Relaxed structures from a DFT study of a vacancy of B next to interstitial H in BN (F-43m)

They can include metastable forms and reference structures, such as a clean host or a free molecule. Learned potentials proposed many of the starting structures, and made any amorphous part.

A periodic cell (B127HN128, net moment 2 μB), relaxed in r2SCAN:
256
Lattice="-7.2192 7.2192 7.2192 7.2192 -7.2192 7.2192 7.2192 7.2192 -7.2192" pbc="T T T"
B 7.216 5.424 -5.419
B 5.422 7.217 -5.419
N 4.512 4.513 -4.513
N 8.124 4.504 -4.503
N 6.317 6.318 -4.512
N 4.503 8.125 -4.503
B 3.61 3.611 -3.611
B 7.217 3.607 -3.607
B 5.415 5.416 -3.61
B 3.606 7.218 -3.607
N 4.514 2.709 -2.709
N 8.121 2.706 -2.705
N 11.731 2.706 -2.706
N 2.708 4.515 -2.709
N 6.316 4.512 -2.707
N 4.511 6.317 -2.707
N 2.704 8.122 -2.705
N 2.704 11.732 -2.706
B 3.612 1.808 -1.806
B 7.218 1.804 -1.804
B 10.829 1.804 -1.804
B 1.807 3.613 -1.806
B 5.415 3.611 -1.805
B 9.023 3.608 -1.803
B 3.61 5.416 -1.805
B 7.219 5.415 -1.805
B 1.803 7.219 -1.804
B 5.414 7.22 -1.805
B 3.607 9.024 -1.803
B 1.802 10.83 -1.804
N 0.987 0.988 -0.971
N 4.511 0.903 -0.902
N 8.121 0.902 -0.902
N 2.719 2.72 -0.905
N 6.316 2.707 -0.902
N 9.926 2.706 -0.902
N 0.902 4.512 -0.902
N 4.514 4.515 -0.903
N 8.121 4.512 -0.902
N 2.706 6.317 -0.902
N 6.316 6.317 -0.902
N 0.901 8.122 -0.902
N 4.511 8.122 -0.902
N 2.705 9.927 -0.902
B 3.606 0.001 0.002
B 7.218 0 0
B 10.829 -0.001 0
B 1.802 1.803 0.003
B 5.413 1.805 0
B 9.023 1.804 0.001
B 0 3.607 0.002
B 3.613 3.614 0.001
B 7.218 3.609 0
B 1.804 5.414 0
B 5.415 5.416 0
B -0.001 7.219 0
B 3.608 7.219 0
B 1.803 9.025 0.001
N 4.511 -0.903 0.904
N 8.121 -0.902 0.902
N 2.708 0.903 0.904
N 6.316 0.902 0.902
N 9.926 0.902 0.903
N 0.902 2.709 0.904
N 4.512 2.707 0.902
N 8.121 2.707 0.902
N -0.904 4.512 0.904
N 2.706 4.513 0.902
N 6.316 4.512 0.902
N 0.9 6.317 0.902
N 4.511 6.317 0.902
N 8.12 6.317 0.903
N -0.903 8.122 0.902
N 2.706 8.122 0.902
N 6.316 8.121 0.903
N 0.901 9.927 0.903
N 0.987 -0.972 0.988
N -0.973 0.988 0.988
B 3.612 -1.806 1.809
B 7.218 -1.804 1.805
B 10.829 -1.804 1.804
B 1.802 0.003 1.804
B 5.413 0 1.805
B 9.023 0 1.805
B 0.001 1.803 1.804
B 3.608 1.804 1.804
B 7.218 1.803 1.803
B 10.826 1.806 1.807
B -1.807 3.613 1.809
B 1.803 3.609 1.804
B 5.413 3.608 1.803
B 9.022 3.61 1.805
B -0.002 5.414 1.805
B 3.607 5.414 1.803
B 7.218 5.414 1.805
B -1.805 7.219 1.805
B 1.802 7.219 1.803
B 5.413 7.219 1.805
B -0.001 9.025 1.805
B 3.609 9.023 1.805
B -1.805 10.83 1.804
B 1.805 10.827 1.807
N 4.514 -2.709 2.71
N 8.121 -2.706 2.706
N 2.719 -0.905 2.721
N 6.316 -0.903 2.708
N 9.926 -0.902 2.707
N 0.902 0.903 2.71
N 4.512 0.902 2.708
N 8.121 0.902 2.707
N -0.907 2.72 2.721
N 2.705 2.706 2.707
N 6.316 2.703 2.704
N 9.923 2.709 2.709
N -2.71 4.515 2.71
N 0.901 4.513 2.708
N 4.508 4.51 2.704
N 8.12 4.512 2.707
N -0.904 6.317 2.708
N 2.702 6.317 2.704
N 6.314 6.316 2.707
N -2.707 8.122 2.706
N 0.901 8.122 2.707
N 4.51 8.121 2.707
N -0.903 9.927 2.707
N 2.707 9.924 2.709
B 3.61 -3.611 3.611
B 7.217 -3.607 3.608
B 1.807 -1.806 3.613
B 5.415 -1.805 3.612
B 9.023 -1.804 3.609
B 0 0.001 3.608
B 3.613 0 3.614
B 7.218 0 3.61
B -1.807 1.808 3.613
B 1.803 1.804 3.609
B 5.413 1.802 3.608
B 9.022 1.805 3.611
B -3.612 3.611 3.611
B -0.001 3.614 3.614
B 3.606 3.607 3.608
B 7.216 3.604 3.604
B -1.806 5.416 3.612
B 1.801 5.414 3.608
B 5.409 5.41 3.602
B 9.022 5.415 3.611
B -3.608 7.218 3.608
B -0.002 7.219 3.61
B 3.602 7.217 3.604
B 7.217 7.218 3.612
B -1.805 9.024 3.609
B 1.803 9.023 3.611
B 5.414 9.023 3.611
N 8.124 -4.503 4.504
N 2.708 -2.709 4.515
N 6.316 -2.708 4.513
N 0.902 -0.903 4.512
N 4.514 -0.903 4.516
N 8.121 -0.903 4.512
N -0.904 0.903 4.512
N 2.706 0.902 4.513
N 6.316 0.902 4.512
N -2.71 2.709 4.515
N 0.901 2.707 4.513
N 4.508 2.703 4.51
N 8.12 2.706 4.512
N -0.904 4.515 4.516
N 2.702 4.51 4.51
N 6.312 4.499 4.499
N -2.709 6.317 4.513
N 0.901 6.317 4.512
N 4.498 6.313 4.499
N 8.116 6.316 4.515
N -4.505 8.125 4.504
N -0.904 8.122 4.512
N 2.705 8.121 4.512
N 6.314 8.117 4.515
B 7.216 -5.419 5.424
B 5.415 -3.611 5.416
B 3.61 -1.805 5.416
B 7.219 -1.805 5.415
B 1.804 0 5.415
B 5.415 -0.001 5.416
B -0.002 1.805 5.415
B 3.607 1.802 5.415
B 7.218 1.804 5.415
B -1.806 3.611 5.416
B 1.801 3.608 5.415
B 5.409 3.602 5.41
B -3.612 5.416 5.416
B -0.002 5.416 5.416
B 3.601 5.41 5.41
B 7.211 5.395 5.396
B -5.421 7.217 5.424
B -1.807 7.22 5.415
B 1.803 7.219 5.415
B 5.394 7.212 5.396
N 6.317 -4.512 6.318
N 4.511 -2.708 6.318
N 2.706 -0.903 6.318
N 6.316 -0.903 6.318
N 0.9 0.902 6.317
N 4.511 0.902 6.318
N -0.904 2.707 6.318
N 2.702 2.703 6.317
N 6.314 2.706 6.316
N -2.709 4.512 6.318
N 0.901 4.512 6.318
N 4.498 4.499 6.314
N 8.116 4.514 6.316
N -4.514 6.318 6.318
N -0.904 6.317 6.318
N 2.705 6.316 6.316
N 6.252 6.253 6.254
N 4.513 8.117 6.316
H 6.84 6.841 6.842
B 5.422 -5.419 7.218
B 3.606 -3.607 7.219
B 1.803 -1.804 7.219
B 5.414 -1.805 7.22
B -0.001 0 7.219
B 3.608 0 7.22
B -1.805 1.804 7.219
B 1.802 1.803 7.219
B 5.413 1.804 7.219
B -3.608 3.607 7.219
B -0.002 3.609 7.22
B 3.602 3.604 7.218
B 7.217 3.611 7.219
B -5.421 5.424 7.218
B -1.807 5.415 7.22
B 1.803 5.414 7.219
B 5.394 5.395 7.212
N 4.503 -4.503 8.126
N 2.704 -2.706 8.122
N 4.511 -0.903 8.122
N 2.706 0.902 8.122
N -2.707 2.706 8.122
N 0.901 2.707 8.122
N 4.51 2.706 8.121
N -4.505 4.504 8.126
N -0.904 4.512 8.122
N 2.705 4.512 8.121
N 6.314 4.514 8.117
N 4.513 6.316 8.117
B 3.607 -1.804 9.025
B 1.803 0 9.025
B -0.001 1.804 9.025
B 3.609 1.805 9.023
B -1.805 3.608 9.025
B 1.803 3.61 9.023
N 2.705 -0.902 9.927
N 0.901 0.902 9.928
N -0.903 2.706 9.927
N 2.707 2.709 9.925
B 1.805 1.806 10.827

A periodic cell (B127HN128, charge -1, net moment 1 μB), relaxed in r2SCAN:
256
Lattice="-7.2192 7.2192 7.2192 7.2192 -7.2192 7.2192 7.2192 7.2192 -7.2192" pbc="T T T"
B 5.416 7.216 -5.411
N 4.515 4.507 -4.509
N 6.319 6.314 -4.51
N 4.519 8.119 -4.505
B 5.417 5.407 -3.606
B 3.612 7.216 -3.607
B 7.22 7.216 -3.608
N 4.508 2.706 -2.704
N 2.706 4.511 -2.704
N 6.316 4.505 -2.703
N 4.513 6.314 -2.704
N 8.122 6.313 -2.707
N 2.708 8.121 -2.706
B 3.614 1.805 -1.804
B 1.804 3.609 -1.803
B 5.399 3.612 -1.798
B 9.021 3.593 -1.801
B 3.605 5.416 -1.801
B 7.218 5.405 -1.804
B 1.803 7.22 -1.804
B 5.415 7.217 -1.804
B 3.61 9.025 -1.806
H 6.831 2.118 -1.416
N 0.902 0.903 -0.902
N 4.511 0.91 -0.902
N 11.732 0.901 -0.901
N 2.703 2.709 -0.899
N 9.93 2.704 -0.903
N 0.9 4.513 -0.902
N 4.499 4.521 -0.897
N 8.117 4.505 -0.902
N 2.703 6.32 -0.901
N 6.315 6.314 -0.901
N 0.902 8.122 -0.903
N 4.512 8.121 -0.903
N 2.709 9.927 -0.904
N 0.903 11.732 -0.903
N 8.202 0.852 -0.833
N 6.257 2.761 -0.842
B 0 0.001 -0.001
B 7.247 0.028 -0.026
B 10.829 -0.006 0.006
B 1.804 1.806 0.001
B 5.398 1.811 0.017
B 9.014 1.774 -0.012
B 12.631 1.803 0
B 3.601 3.613 0.006
B 7.212 3.612 0.015
B 10.824 3.602 -0.004
B 1.8 5.418 0.003
B 5.409 5.417 0.005
B 9.02 5.407 -0.002
B -0.002 7.22 0.003
B 3.607 7.221 0.002
B 7.218 7.217 -0.001
B 1.805 9.026 0
B 0.002 10.828 0.001
N 0.903 -0.9 0.9
N 4.515 -0.897 0.899
N 8.128 -0.914 0.918
N 11.738 -0.908 0.908
N -0.902 0.901 0.904
N 2.705 0.904 0.903
N 6.316 0.91 0.903
N 9.949 0.898 0.925
N 0.9 2.708 0.904
N 4.496 2.712 0.918
N 8.118 2.706 0.906
N 11.732 2.704 0.902
N 2.701 4.516 0.907
N 6.311 4.521 0.915
N 9.923 4.507 0.899
N 0.899 6.318 0.902
N 4.508 6.32 0.906
N 8.118 6.314 0.901
N 2.707 8.123 0.901
N 0.905 9.928 0.9
N -0.9 11.73 0.902
B 3.615 -1.8 1.799
B 7.226 -1.803 1.803
B 10.832 -1.81 1.809
B 1.806 0.002 1.803
B 5.421 0.005 1.798
B 9.03 -0.004 1.805
B -0.002 1.805 1.806
B 3.603 1.808 1.811
B 7.218 1.805 1.8
B 10.832 1.797 1.809
B 1.799 3.614 1.811
B 5.408 3.613 1.813
B 9.019 3.602 1.801
B -0.008 5.415 1.805
B 3.603 5.419 1.811
B 7.215 5.416 1.809
B 1.797 7.224 1.811
B 5.412 7.221 1.807
B 0.001 9.023 1.811
B 3.614 9.025 1.8
B -1.801 10.821 1.809
B 1.81 10.83 1.8
B 0.001 12.634 1.802
N 4.517 -2.703 2.703
N 8.123 -2.711 2.712
N 2.71 -0.9 2.704
N 6.319 -0.901 2.707
N 9.931 -0.907 2.714
N 0.901 0.902 2.708
N 4.511 0.904 2.709
N 8.122 0.902 2.709
N -0.903 2.707 2.708
N 2.701 2.709 2.713
N 6.313 2.709 2.711
N 9.926 2.704 2.708
N 0.898 4.514 2.71
N 4.507 4.516 2.713
N 8.118 4.511 2.708
N -0.909 6.302 2.689
N 2.703 6.321 2.711
N 6.315 6.32 2.711
N 0.901 8.125 2.705
N 4.513 8.123 2.707
N -0.902 9.924 2.703
N 2.722 9.931 2.692
N 0.908 11.74 2.696
B 7.221 -3.61 3.61
B 1.808 -1.805 3.606
B 5.418 -1.802 3.606
B 9.026 -1.808 3.612
B 3.611 0.002 3.608
B 7.22 0.001 3.607
B -1.803 1.804 3.612
B 1.801 1.807 3.613
B 5.413 1.806 3.61
B 9.023 1.803 3.607
B -0.003 3.615 3.612
B 3.603 3.614 3.615
B 7.217 3.609 3.61
B 10.826 3.608 3.607
B -1.809 5.417 3.604
B 1.794 5.428 3.62
B 5.411 5.418 3.614
B 9.021 5.412 3.607
B -0.028 7.246 3.631
B 3.603 7.224 3.617
B -1.793 8.994 3.619
B 1.8 9.018 3.614
B -3.606 10.821 3.614
B -0.004 10.812 3.612
N -0.972 8.072 4.431
N 0.995 10.005 4.418
N 8.121 -4.513 4.513
N 2.718 -2.699 4.506
N 6.317 -2.707 4.511
N 4.514 -0.9 4.511
N 8.121 -0.902 4.513
N -0.901 0.901 4.514
N 2.706 0.902 4.513
N 6.316 0.903 4.512
N -2.707 2.707 4.512
N 0.9 2.708 4.514
N 4.51 2.708 4.514
N 8.12 2.706 4.512
N -0.904 4.513 4.51
N 2.704 4.514 4.516
N 6.316 4.513 4.514
N 9.922 4.508 4.51
N -2.723 6.305 4.505
N 0.896 6.325 4.518
N 4.512 6.318 4.515
N 2.709 8.125 4.513
B 7.218 -5.415 5.414
B 5.413 -3.61 5.412
B 3.612 -1.805 5.413
B 7.219 -1.804 5.414
B 1.803 -0.003 5.414
B 5.415 0.001 5.414
B -0.001 1.806 5.415
B 3.608 1.805 5.416
B 7.219 1.805 5.415
B -1.803 3.615 5.411
B 1.802 3.615 5.417
B 5.414 3.609 5.417
B 9.023 3.609 5.412
B -3.609 5.416 5.407
B 0.001 5.431 5.413
B 3.609 5.415 5.422
B 7.219 5.415 5.415
B -5.412 7.22 5.413
B -1.779 7.247 5.386
B 1.782 7.246 5.442
B 5.411 7.22 5.416
B 3.603 9.023 5.414
N 6.316 -4.513 6.316
N 4.512 -2.709 6.314
N 2.705 -0.905 6.314
N 6.316 -0.903 6.316
N 0.9 0.901 6.315
N 4.51 0.901 6.316
N -0.901 2.708 6.315
N 2.706 2.707 6.317
N 6.318 2.706 6.317
N -2.705 4.515 6.313
N 0.904 4.513 6.318
N 4.517 4.507 6.319
N -4.512 6.319 6.315
N -0.896 6.326 6.31
N 2.725 6.302 6.323
N 6.317 6.317 6.318
B 7.216 -3.61 7.219
B 5.411 -1.808 7.217
B 3.606 -0.003 7.217
B -1.803 1.807 7.217
B 1.802 1.804 7.217
B 5.414 1.803 7.222
B -3.604 3.614 7.214
B 0.003 3.615 7.217
B 3.612 3.607 7.222
B -5.412 5.417 7.216
B -1.794 5.428 7.208
B 1.81 5.417 7.223
B 5.416 5.411 7.222
B -3.604 7.224 7.212
N 6.314 -2.712 8.117
N 4.506 -0.908 8.114
N -0.903 0.902 8.121
N 2.699 0.9 8.115
N 6.315 0.901 8.12
N -2.702 2.709 8.116
N 0.902 2.707 8.121
N 4.512 2.704 8.121
N -4.508 4.516 8.116
N -0.899 4.515 8.119
N 2.712 4.506 8.127
B 5.411 -3.612 9.022
B 3.605 -1.81 9.02
B 1.802 -0.003 9.021
B 5.408 -0.006 9.024
B 0.001 1.805 9.023
B 3.605 1.797 9.02
B -1.8 3.614 9.019
B 1.807 3.608 9.027
N 4.507 -2.713 9.922
N 2.7 -0.907 9.921
N 0.901 0.902 9.926
N 4.489 0.898 9.904
N -0.901 2.708 9.925
N 2.706 2.704 9.927
B -0.001 0.001 10.83
B 3.609 -0.004 10.823
B -1.806 1.806 10.828
B 1.807 1.803 10.829
B -3.605 3.611 10.823
N 0.901 -0.902 11.731
N -0.903 0.903 11.731
N 2.705 0.902 11.73
N -2.705 2.709 11.728

A periodic cell (B127HN128, charge -2), relaxed in r2SCAN:
256
Lattice="-7.2192 7.2192 7.2192 7.2192 -7.2192 7.2192 7.2192 7.2192 -7.2192" pbc="T T T"
B 7.23 5.415 -5.416
B 5.418 7.213 -5.409
N 4.518 4.505 -4.505
N 8.129 4.536 -4.535
N 6.321 6.316 -4.51
N 4.519 8.118 -4.504
B 5.424 5.404 -3.602
B 3.613 7.214 -3.606
B 7.221 7.215 -3.608
B 5.415 9.021 -3.608
N 8.188 2.787 -2.775
N 4.51 2.705 -2.701
N 2.707 4.51 -2.702
N 6.317 4.512 -2.701
N 4.513 6.316 -2.702
N 2.706 8.12 -2.706
N 4.51 9.925 -2.708
B 3.62 1.805 -1.805
B 10.811 1.804 -1.805
B 1.805 3.609 -1.801
B 5.41 3.613 -1.8
B 9.001 3.582 -1.842
B 3.607 5.416 -1.799
B 7.218 5.403 -1.805
B 1.802 7.221 -1.803
B 5.414 7.217 -1.802
B 3.608 9.025 -1.805
H 6.87 2.153 -1.456
N 4.51 0.908 -0.904
N 11.732 0.899 -0.899
N 2.703 2.71 -0.899
N 9.925 2.701 -0.908
N 6.264 2.759 -0.85
N 4.499 4.523 -0.896
N 8.115 4.512 -0.904
N 2.702 6.321 -0.899
N 6.312 6.319 -0.899
N 4.51 8.123 -0.901
N 2.707 9.927 -0.904
N 0.903 11.732 -0.904
N 8.189 0.834 -0.822
B 0.002 0.001 -0.001
B 10.827 -0.008 0.007
B 1.805 1.808 0
B 5.41 1.809 0.003
B 9.001 1.767 -0.027
B 12.628 1.8 -0.001
B 3.604 3.615 0.006
B 7.213 3.613 0.003
B 10.814 3.596 -0.014
B 1.798 5.42 0.006
B 5.408 5.419 0.006
B 9.016 5.403 -0.011
B -0.005 7.22 0.005
B 3.603 7.225 0.006
B 7.215 7.217 0
B 1.803 9.028 0.005
B 0.003 10.827 0.005
N 0.905 -0.895 0.895
N 4.518 -0.896 0.896
N 8.129 -0.926 0.927
N 11.74 -0.911 0.911
N -0.902 0.901 0.904
N 2.707 0.907 0.901
N 6.317 0.908 0.903
N 9.949 0.894 0.927
N 0.9 2.708 0.904
N 4.499 2.713 0.914
N 8.115 2.706 0.903
N 11.729 2.702 0.9
N 2.7 4.518 0.908
N 6.31 4.523 0.914
N 9.919 4.505 0.896
N 0.897 6.319 0.904
N 4.505 6.323 0.909
N 8.116 6.316 0.901
N 2.704 8.126 0.904
N 0.905 9.929 0.9
N -0.898 11.729 0.904
B 3.617 -1.797 1.796
B 7.23 -1.807 1.805
B 10.837 -1.814 1.813
B 1.809 0.003 1.801
B 5.424 0.007 1.794
B 9.031 -0.008 1.803
B -0.002 1.804 1.806
B 3.607 1.81 1.807
B 7.218 1.805 1.794
B 10.83 1.793 1.805
B 1.798 3.615 1.811
B 5.408 3.615 1.809
B 9.016 3.599 1.794
B -0.013 5.415 1.806
B 3.599 5.424 1.814
B 7.213 5.416 1.807
B 1.79 7.233 1.822
B 5.407 7.225 1.811
B -0.001 9.023 1.822
B 3.608 9.036 1.806
B -1.792 10.815 1.819
B 1.812 10.835 1.806
N 4.521 -2.699 2.699
N 8.124 -2.715 2.716
N 2.714 -0.893 2.7
N 6.321 -0.9 2.707
N 9.933 -0.91 2.717
N 0.902 0.903 2.707
N 4.513 0.907 2.706
N 8.122 0.901 2.708
N -0.905 2.705 2.707
N 2.702 2.71 2.712
N 6.312 2.71 2.71
N 9.923 2.702 2.707
N 0.897 4.513 2.709
N 4.505 4.518 2.714
N 8.116 4.51 2.707
N -0.913 6.296 2.687
N 2.699 6.324 2.715
N 6.313 6.321 2.712
N 0.894 8.129 2.712
N 4.51 8.126 2.71
N -0.898 9.921 2.708
N 2.727 9.936 2.687
B 3.608 -3.603 3.602
B 7.221 -3.611 3.611
B 1.812 -1.807 3.602
B 5.418 -1.8 3.604
B 9.028 -1.81 3.613
B 3.613 0.003 3.605
B 7.221 0.001 3.605
B 1.802 1.807 3.612
B 5.414 1.808 3.608
B 9.022 1.802 3.605
B -0.005 3.614 3.611
B 3.603 3.615 3.616
B 7.215 3.609 3.608
B 10.823 3.605 3.604
B -1.813 5.415 3.602
B 1.789 5.431 3.624
B 5.408 5.42 3.616
B 9.02 5.41 3.605
B 3.591 7.233 3.624
B 7.216 7.221 3.612
B -0.036 7.253 3.644
B -1.778 8.986 3.632
B 5.408 9.028 3.611
B 1.77 9.059 3.644
B -3.6 10.818 3.617
B 0.037 10.801 3.632
N -0.984 8.053 4.444
N 4.513 -4.51 4.509
N 8.121 -4.514 4.514
N 2.73 -2.683 4.504
N 6.317 -2.707 4.511
N 0.903 -0.902 4.511
N 4.519 -0.895 4.509
N 8.122 -0.903 4.513
N -0.902 0.902 4.514
N 2.706 0.903 4.511
N 6.317 0.904 4.512
N 0.9 2.707 4.513
N 4.51 2.708 4.514
N 8.119 2.705 4.512
N -0.906 4.51 4.509
N 2.704 4.513 4.517
N 6.315 4.513 4.514
N 9.917 4.504 4.509
N -2.732 6.293 4.504
N 0.894 6.321 4.52
N 4.51 6.319 4.517
N 8.12 6.317 4.511
N 2.702 8.129 4.52
B 7.217 -5.415 5.415
B 5.408 -3.611 5.411
B 3.61 -1.805 5.403
B 7.217 -1.805 5.414
B 1.802 -0.005 5.412
B 5.415 0.001 5.412
B -0.001 1.805 5.415
B 3.608 1.804 5.416
B 7.218 1.804 5.415
B -1.804 3.614 5.41
B 1.803 3.614 5.418
B 5.415 3.608 5.419
B 9.022 3.608 5.412
B -3.611 5.413 5.403
B -0.001 5.431 5.414
B 3.608 5.415 5.427
B 7.219 5.415 5.416
B -5.411 7.22 5.412
B -1.779 7.241 5.377
B 5.409 7.22 5.418
B 1.77 7.253 5.45
N 8.121 -6.315 6.315
N 6.315 -4.514 6.315
N 4.51 -2.71 6.312
N 8.119 -2.706 6.318
N 2.704 -0.904 6.312
N 6.315 -0.903 6.315
N 0.899 0.902 6.315
N 4.51 0.901 6.315
N 8.12 0.903 6.317
N -0.901 2.707 6.315
N 2.707 2.705 6.318
N 6.318 2.705 6.317
N -2.706 4.513 6.312
N 0.905 4.51 6.32
N 4.519 4.504 6.321
N -4.512 6.319 6.312
N -0.898 6.317 6.311
N 2.727 6.296 6.327
N 6.318 6.316 6.318
B 7.214 -3.611 7.218
B 5.407 -1.811 7.215
B 3.604 -0.006 7.215
B -1.804 1.809 7.218
B 1.802 1.802 7.218
B 5.415 1.8 7.225
B -3.605 3.616 7.215
B 0.003 3.614 7.218
B 3.615 3.604 7.226
B -5.409 5.419 7.215
B -1.792 5.428 7.206
B 1.812 5.415 7.226
B 5.418 5.408 7.226
B -3.6 7.226 7.209
B 0.037 7.241 7.192
N 6.312 -2.715 8.114
N 4.503 -0.911 8.112
N -0.904 0.904 8.123
N 2.698 0.899 8.114
N 6.313 0.899 8.12
N -2.701 2.711 8.114
N 0.903 2.705 8.123
N 4.513 2.701 8.123
N -4.505 4.52 8.112
N -0.898 4.513 8.119
N 2.714 4.502 8.13
B 5.407 -3.615 9.018
B 3.601 -1.814 9.015
B 1.8 -0.005 9.02
B 5.407 -0.008 9.025
B -0.001 1.806 9.025
B 3.608 1.793 9.023
B -1.801 3.616 9.018
B 1.81 3.605 9.029
N 4.503 -2.717 9.918
N 2.696 -0.91 9.919
N 0.9 0.901 9.927
N 4.487 0.894 9.903
N -0.901 2.708 9.926
N 2.707 2.702 9.929
B 3.61 -0.008 10.821
B 1.808 1.802 10.83
N -0.903 0.903 11.732
N 2.706 0.901 11.73
